Relaxed structures: P-3m1 Pr2O3(01-11) on I-42d AgGaTe2(110)

2 cells of Pr2O3(01-11) on 1 of AgGaTe2(110), with [2-1-10] along [1-11]; the film is strained by +4.7% and −3.9% in the plane and +0.7% along its normal. The learned potential PET-MAD placed the film on the substrate, for up to three pairs of terminations. DFT then relaxed up to 6 Å on each side of the interface, with the rest of the substrate held and the rest of the film rigid, and the same atoms of each slab alone.

The interface (10 Ag, 10 Ga, 42 O, 28 Pr and 20 Te atoms), relaxed in r2SCAN+rVV10:
110
Lattice="7.5084 0 0 -2.1894 7.1821 0 0 0 56" pbc="T T F"
Te -1.161 6.201 6.669
Te 3.776 2.854 7.28
Ga 6.065 3.987 7.816
Ag 3.167 0.155 7.892
Ag -1.96 6.928 9.224
Te 0.125 2.63 9.39
Ga 2.579 3.597 9.482
Te 2.801 6.217 9.59
Te 3.825 2.63 11.614
Ga 3.754 0 11.693
Ag -1.095 3.591 11.693
Te -0.93 6.348 11.773
Te 2.824 6.348 13.849
Ga 0 0 13.928
Ag 2.659 3.591 13.928
Te 0.07 2.63 14.007
Te -1.024 6.221 16.083
Ag 3.754 0 16.162
Te 3.919 2.757 16.241
Ga -1.095 3.591 16.162
Te 0.165 2.757 18.317
Ag 0 0 18.396
Ga 2.659 3.591 18.396
Te 2.73 6.221 18.476
Ga 3.754 0 20.631
Te 3.825 2.63 20.552
Ag -1.095 3.591 20.631
Te -0.93 6.348 20.71
Ga 0.006 0.019 22.845
Te 2.848 6.313 22.78
Te 0.04 2.647 22.932
Ag 2.675 3.533 22.927
Ga 6.3 3.627 25.012
Te -0.966 6.253 24.966
Te 3.859 2.63 25.27
Ag 1.789 7.017 25.253
Ag 6.982 0.248 26.721
Te -0.073 2.934 27.227
Ga 2.527 3.351 27.445
Te 2.681 6.011 27.677
O 2.741 2.532 29.095
O 6.376 2.061 29.94
Pr 4.4 1.165 30.211
Pr 0.773 0.983 30.294
Pr 2.649 4.611 30.718
Pr -1.091 4.343 30.8
O 4.678 6.148 30.825
O 0.594 6.234 30.775
O 0.935 3.199 31.328
O 4.366 3.244 31.382
O 4.679 0.65 32.473
O 0.954 0.694 32.551
Pr 0.635 6.641 33.229
Pr 4.376 6.671 33.22
O -1.058 4.61 33.289
O 2.623 4.767 33.363
Pr 0.909 2.826 33.626
Pr 4.638 2.796 33.635
O 2.781 1.668 34.401
O 6.521 1.669 34.384
O 0.763 6.168 35.524
O 4.517 6.168 35.524
Pr -1.105 4.929 36.238
Pr 2.649 4.929 36.238
O 0.892 3.055 36.439
O 4.646 3.055 36.439
Pr 2.889 1.181 36.642
Pr 6.643 1.181 36.642
O -1.17 7.125 37.359
O 2.584 7.125 37.359
O -1.04 4.465 38.48
O 2.714 4.465 38.48
Pr 0.846 3.226 39.193
Pr 4.6 3.226 39.193
O 2.843 1.353 39.395
O 6.597 1.353 39.395
Pr -1.104 6.661 39.598
Pr 2.651 6.661 39.598
O 0.781 5.422 40.315
O 4.535 5.422 40.315
O 0.911 2.762 41.436
O 4.665 2.762 41.436
Pr 2.797 1.524 42.149
Pr 6.551 1.524 42.149
O -1.15 6.832 42.35
O 2.604 6.832 42.35
Pr 0.848 4.958 42.553
Pr 4.602 4.958 42.553
O -1.022 3.72 43.27
O 2.732 3.72 43.27
O 2.89 1.08 44.424
O 6.645 1.08 44.424
Pr -1.175 7.087 45.152
Pr 2.579 7.087 45.152
O 0.847 5.19 45.491
O 4.601 5.19 45.491
Pr -0.919 3.276 45.614
Pr 2.836 3.276 45.614
O 0.965 2.05 46.331
O 4.72 2.05 46.331
O -1.024 6.665 47.404
O 2.73 6.665 47.404
Pr 0.847 5.468 48.102
Pr 4.601 5.468 48.102
O -1.01 3.739 48.17
O 2.744 3.739 48.17
Pr 1.163 1.572 48.614
Pr 4.917 1.572 48.614
O 3.032 0.422 49.267
O 6.786 0.422 49.267

The strained slab of P-3m1 Pr2O3(01-11) alone (42 O and 28 Pr atoms), relaxed in r2SCAN+rVV10:
70
Lattice="7.5084 0 0 -2.1894 7.1821 0 0 0 33.6" pbc="T T F"
O 2.621 2.328 6.974
O 6.375 2.328 6.974
Pr 0.732 1.201 7.666
Pr 4.486 1.201 7.666
O 0.74 6.182 8.075
O 4.494 6.182 8.075
Pr -1.137 4.449 8.168
Pr 2.618 4.45 8.167
O 0.736 3.259 8.851
O 4.49 3.258 8.852
O 0.943 0.675 9.918
O 4.697 0.675 9.918
Pr 0.632 6.646 10.612
Pr 4.386 6.646 10.612
O -1.13 4.717 10.754
O 2.624 4.717 10.755
Pr 0.89 2.812 11.087
Pr 4.644 2.812 11.087
O 2.767 1.659 11.802
O 6.521 1.66 11.802
O 0.744 6.182 12.929
O 4.498 6.182 12.929
Pr -1.124 4.944 13.642
Pr 2.63 4.944 13.642
O 0.873 3.07 13.844
O 4.627 3.07 13.844
Pr 2.87 1.196 14.047
Pr 6.624 1.196 14.047
O -1.189 7.14 14.764
O 2.565 7.14 14.764
O -1.059 4.48 15.885
O 2.695 4.48 15.885
Pr 0.827 3.241 16.598
Pr 4.581 3.241 16.598
O 2.824 1.368 16.799
O 6.578 1.368 16.799
Pr -1.122 6.676 17.002
Pr 2.632 6.676 17.002
O 0.762 5.437 17.719
O 4.516 5.437 17.719
O 0.892 2.777 18.84
O 4.647 2.777 18.84
Pr 2.778 1.539 19.554
Pr 6.532 1.539 19.554
O -1.169 6.847 19.755
O 2.586 6.847 19.755
Pr 0.829 4.973 19.958
Pr 4.583 4.973 19.958
O -1.041 3.735 20.675
O 2.713 3.735 20.675
O 2.872 1.095 21.828
O 6.626 1.095 21.828
Pr -1.194 7.101 22.556
Pr 2.561 7.101 22.556
O 0.828 5.205 22.896
O 4.583 5.205 22.896
Pr -0.938 3.291 23.019
Pr 2.817 3.291 23.019
O 0.946 2.065 23.736
O 4.701 2.065 23.736
O -1.043 6.68 24.808
O 2.712 6.68 24.808
Pr 0.828 5.483 25.507
Pr 4.582 5.483 25.507
O -1.029 3.754 25.575
O 2.725 3.754 25.575
Pr 1.144 1.587 26.018
Pr 4.899 1.587 26.018
O 3.013 0.437 26.672
O 6.767 0.437 26.672
